Relaxed surfaces of Cs24As2Sn7Te23 (P1)

Miller indices refer to the conventional cell with roughly a = 17.3 Å, b = 14.4 Å, c = 10.3 Å, alpha = 89.8°, beta = 97.1°, gamma = 90.1°. A slab's termination, or an adsorbate's site, needn't be the most stable one. Unless it was free, the lattice is the bulk crystal's, which may come from another functional.

A (201) slab (4 As, 48 Cs, 14 Sn and 46 Te atoms), relaxed in r2SCAN with the first 52 atoms held:
112
Lattice="14.6084 0 0 -0.03 28.8926 0 0 0 28.0278" pbc="T T F"
Sn 11.03 20.72 11.519
Cs 7.568 3.008 11.623
Cs 0.362 17.435 11.814
Cs 2.813 22.443 11.914
Te 3.854 1.631 12.033
Te 11.137 16.087 11.957
Cs 10.087 8.05 12.091
Te 6.226 13.827 12.112
Cs 13.258 24.579 12.279
Te 13.566 28.365 12.26
Cs 1.224 10.192 12.417
Cs 8.52 24.559 12.43
Cs 5.706 10.152 12.452
Te 6.275 6.426 12.658
Te 13.538 20.858 12.69
Cs 2.871 26.593 12.759
Te 11.127 3.969 12.932
Cs 10.079 12.336 12.906
Te 3.851 18.629 12.907
Cs 0.394 2.877 13.162
Cs 7.552 17.211 13.193
Te 1.847 6.502 13.426
Sn 3.716 14.105 13.399
Sn 11.071 28.4 13.375
Te 9.136 20.863 13.507
Te 12.731 9.733 14.521
As 10.817 2.021 14.631
Te 5.395 24.075 14.552
Cs 6.877 27.699 14.827
Cs 14.332 13.47 14.914
Sn 3.266 16.66 14.854
Te 3.404 11.891 15.102
Cs 11.833 18.249 15.145
Cs 4.381 3.952 15.179
Te 8.308 9.706 15.303
Te 10.71 26.44 15.268
Te 0.974 24.14 15.38
Cs 1.505 20.363 15.536
Cs 8.762 5.985 15.632
Cs 13.357 6.044 15.594
Cs 5.984 20.381 15.594
Te 8.469 2.199 15.728
Cs 11.787 22.522 15.944
Te 3.456 0.057 15.975
As 1.012 16.763 15.969
Cs 4.394 8.146 16.073
Te 10.696 14.506 16.056
Cs 14.319 27.598 16.289
Cs 6.869 13.067 16.386
Te 12.55 2.269 16.515
Sn 10.813 9.876 16.493
Sn 3.499 24.281 16.526
Te 3.282 21.792 7.996
Te 5.4 3.368 8.196
Te 12.804 17.882 8.276
As 10.551 9.594 8.413
Cs 6.833 6.963 8.544
Cs 14.066 21.557 8.487
Te 10.682 6.946 8.613
Sn 2.896 24.351 8.776
Cs 4.636 11.903 9.05
Cs 7.073 21.669 9.098
Cs 11.943 26.496 9.084
Cs 1.866 28.859 9.107
Te 0.877 3.559 9.243
Te 8.174 17.979 9.202
Cs 11.837 3.3 9.317
Cs 13.397 14.25 9.283
Cs 9.031 14.318 9.29
Cs 6.172 28.78 9.257
As 0.763 25.344 9.447
Cs 14.463 7.274 9.451
Te 8.313 10.451 9.577
Te 3.481 8.421 9.727
Te 10.719 22.928 9.812
Cs 4.647 16.67 9.868
Te 5.238 25.254 9.898
Te 12.365 10.576 10.017
Sn 3.502 3.683 10.141
Sn 10.795 18.16 10.106
Te 1.976 13.855 11.199
Te 9.215 28.344 11.357
Sn 3.764 6.263 11.468
Te 5.356 16.661 16.742
Te 1.913 5.424 17.813
Sn 3.756 26.882 17.842
Sn 11.05 12.433 17.912
Te 9.332 19.959 17.874
Cs 2.594 13.921 18.132
Te 11.114 7.671 18.206
Te 3.791 22.149 18.273
Cs 7.438 23.392 18.367
Te 6.334 5.238 18.456
Cs 0.995 1.901 18.592
Cs 0.174 8.983 18.616
Cs 13.022 16.257 18.575
Te 13.689 20.046 18.568
Te 13.66 12.602 18.823
Cs 8.497 16.312 18.772
Te 6.373 27.057 18.75
Cs 10.005 27.462 18.761
Cs 9.947 4.122 18.918
Cs 2.708 18.573 18.892
Cs 5.124 1.623 19.175
Te 11.174 23.845 19.437
Cs 7.742 9.04 19.474
Cs 0.45 23.663 19.481
Sn 3.913 6.218 19.63
Sn 11.254 21.044 19.564
Te 3.914 8.98 19.735
Te 9.047 12.67 19.756
Te 1.863 27.325 19.773

A (011) slab (4 As, 48 Cs, 14 Sn and 46 Te atoms), relaxed in r2SCAN with the first 56 atoms held:
112
Lattice="17.6506 0 0 -1.2465 17.8947 0 0 0 32.8405" pbc="T T F"
Sn 1.108 0.45 12.401
Cs 10.824 14.032 12.409
Sn 0.592 9.216 12.522
Te 15.999 16.044 12.477
Cs 2.61 4.716 12.808
Cs 7.593 10.448 12.823
Cs 14.811 12.476 12.809
Cs 15.429 3.39 13.001
Te 17.127 6.766 13.406
Te 11.543 10.315 13.591
Cs 8.286 0.169 13.715
Te 4.681 7.989 13.833
Te 3.547 16.014 13.856
Te 12.09 1.209 14.017
Te 0.271 11.078 14.602
Te 7.764 14.07 14.647
Te 7.875 4.072 14.705
Cs 4.096 11.877 14.737
Te 0.942 1.762 14.84
Te 12.86 5.239 15.101
Cs 14.811 8.853 15.449
Cs 14.198 17.499 15.606
Cs 9.849 7.557 15.67
Cs 4.736 1.583 15.788
As 11.951 2.957 15.942
Te 12.964 13.908 15.902
Sn 11.404 11.647 16.029
Cs 0.534 15.914 16.19
Cs 2.013 8.283 16.65
Sn 8.685 12.416 16.678
Te 7.127 10.16 16.775
Sn 9.298 3.261 16.864
Cs 16.66 4.565 16.961
Cs 10.249 16.49 17.031
Cs 5.943 6.554 17.097
Cs 5.245 15.269 17.253
Te 8.475 0.791 17.696
Te 2.781 4.432 17.837
Te 13.476 2.201 17.871
Cs 16.01 12.217 17.918
Te 12.363 10.019 18.075
Te 2.152 13.015 18.133
Te 16.547 8.068 18.835
Te 9.291 5.134 18.876
Te 15.352 16.063 18.894
Cs 13.089 6.008 19.01
Te 8.573 13.731 19.123
As 3.047 17.341 19.319
Cs 5.852 2.622 19.743
Cs 1.242 1.437 19.901
Cs 5.301 11.634 19.87
Cs 12.447 13.608 19.857
Sn 2.177 15.095 20.052
Te 4.141 8.021 20.227
Cs 9.24 9.966 20.236
Sn 2.616 5.734 20.28
Te 8.41 4.271 8.133
Cs 6.298 9.745 8.374
Cs 7.494 0.412 8.618
Sn 9.964 15.051 8.556
Cs 3.475 2.893 8.718
Cs 16.372 16.323 8.741
Sn 10.465 5.757 8.936
Cs 12.287 11.125 8.861
Te 12.79 14.762 9.14
Te 12.875 4.644 9.299
Te 2.732 16.571 9.3
Te 8.87 12.53 9.427
Cs -0.296 6.45 9.497
Te 3.469 6.958 9.617
Te 9.906 8.179 9.913
Te 0.136 2.076 10.319
Cs 13.924 0.311 10.432
Te 16.459 10.005 10.473
Te 9.094 16.995 10.658
As 4.372 11.256 10.99
Cs 5.965 14.442 11.006
Cs 6.687 5.875 11.351
Cs 1.343 13.289 11.37
Cs 10.012 2.912 11.506
Sn 3.403 9.022 11.563
Cs 13.493 7.592 11.729
Te 5.499 2.07 11.78
Sn 2.636 17.686 11.823
Cs 10.832 2.215 20.638
Te 15.933 4.104 20.872
Sn -0.143 6.401 20.85
Cs 6.403 16.453 20.948
Sn -0.651 15.293 21.034
Cs 14.676 0.446 21.285
Cs 1.242 10.812 21.318
Cs 14.196 9.577 21.72
Te 15.791 12.921 21.86
Te 11.023 7.36 22.319
Te 3.61 14.019 22.262
Te 10.092 16.176 22.329
Te 3.572 4.126 22.378
Cs 7.655 5.619 22.544
Te -1.03 17.209 23.087
Te 11.166 11.462 23.244
Cs 2.831 17.65 23.178
Te 8.172 1.473 23.414
Te -0.247 7.507 23.375
Te 7.511 9.342 23.533
Cs 7.822 13.134 23.495
Cs 3.736 7.686 23.934
Sn 10.631 0.371 23.981
Cs 0.249 3.257 23.972
Cs 13.908 5.623 23.987
As 10.115 9.191 24.034
Cs 13.576 14.799 24.207
Te 12.741 2.043 24.277

A (011) slab (4 As, 48 Cs, 14 Sn and 46 Te atoms), relaxed in r2SCAN with the first 56 atoms held:
112
Lattice="17.6506 0 0 -1.2465 17.8947 0 0 0 32.8405" pbc="T T F"
Sn 1.108 0.45 12.401
Cs 10.824 14.032 12.409
Sn 0.592 9.216 12.522
Te 15.999 16.044 12.477
Cs 2.61 4.716 12.808
Cs 7.593 10.448 12.823
Cs 14.811 12.476 12.809
Cs 15.429 3.39 13.001
Te 17.127 6.766 13.406
Te 11.543 10.315 13.591
Cs 8.286 0.169 13.715
Te 4.681 7.989 13.833
Te 3.547 16.014 13.856
Te 12.09 1.209 14.017
Te 0.271 11.078 14.602
Te 7.764 14.07 14.647
Te 7.875 4.072 14.705
Cs 4.096 11.877 14.737
Te 0.942 1.762 14.84
Te 12.86 5.239 15.101
Cs 14.811 8.853 15.449
Cs 14.198 17.499 15.606
Cs 9.849 7.557 15.67
Cs 4.736 1.583 15.788
As 11.951 2.957 15.942
Te 12.964 13.908 15.902
Sn 11.404 11.647 16.029
Cs 0.534 15.914 16.19
Cs 2.013 8.283 16.65
Sn 8.685 12.416 16.678
Te 7.127 10.16 16.775
Sn 9.298 3.261 16.864
Cs 16.66 4.565 16.961
Cs 10.249 16.49 17.031
Cs 5.943 6.554 17.097
Cs 5.245 15.269 17.253
Te 8.475 0.791 17.696
Te 2.781 4.432 17.837
Te 13.476 2.201 17.871
Cs 16.01 12.217 17.918
Te 12.363 10.019 18.075
Te 2.152 13.015 18.133
Te 16.547 8.068 18.835
Te 9.291 5.134 18.876
Te 15.352 16.063 18.894
Cs 13.089 6.008 19.01
Te 8.573 13.731 19.123
As 3.047 17.341 19.319
Cs 5.852 2.622 19.743
Cs 1.242 1.437 19.901
Cs 5.301 11.634 19.87
Cs 12.447 13.608 19.857
Sn 2.177 15.095 20.052
Te 4.141 8.021 20.227
Cs 9.24 9.966 20.236
Sn 2.616 5.734 20.28
Te 8.398 4.273 8.134
Cs 6.301 9.73 8.376
Cs 7.476 0.421 8.615
Sn 9.972 15.046 8.557
Cs 3.474 2.899 8.718
Cs 16.38 16.329 8.74
Sn 10.457 5.755 8.933
Cs 12.295 11.114 8.894
Te 12.793 14.761 9.136
Te 12.869 4.645 9.287
Te 2.73 16.565 9.3
Te 8.87 12.531 9.417
Cs -0.296 6.45 9.498
Te 3.471 6.957 9.613
Te 9.903 8.171 9.924
Te 0.136 2.075 10.317
Cs 13.929 0.305 10.448
Te 16.462 10.004 10.471
Te 9.086 16.989 10.635
As 4.366 11.251 10.984
Cs 5.966 14.442 11.014
Cs 6.686 5.869 11.362
Cs 1.339 13.292 11.376
Cs 10.008 2.917 11.513
Sn 3.399 9.013 11.564
Cs 13.488 7.583 11.736
Te 5.498 2.067 11.775
Sn 2.634 17.684 11.822
Cs 10.833 2.189 20.678
Sn -0.139 6.398 20.847
Te 15.943 4.1 20.856
Cs 6.446 16.463 20.946
Sn -0.647 15.303 21.031
Cs 14.661 0.451 21.311
Cs 1.252 10.801 21.328
Cs 14.227 9.571 21.731
Te 15.81 12.931 21.859
Te 3.617 14.04 22.25
Te 11.049 7.363 22.287
Te 10.115 16.216 22.269
Te 3.56 4.116 22.37
Cs 7.746 5.537 22.647
Te -0.998 17.212 23.08
Te 11.205 11.452 23.231
Cs 2.893 17.693 23.194
Te 8.144 1.479 23.351
Te -0.233 7.5 23.372
Te 7.545 9.338 23.537
Cs 7.901 13.162 23.492
Cs 3.775 7.661 23.931
Cs 0.228 3.257 23.976
Cs 13.905 5.608 23.994
As 10.15 9.181 24.019
Sn 10.596 0.331 24.066
Te 12.702 2.08 24.222
Cs 13.527 14.822 24.174
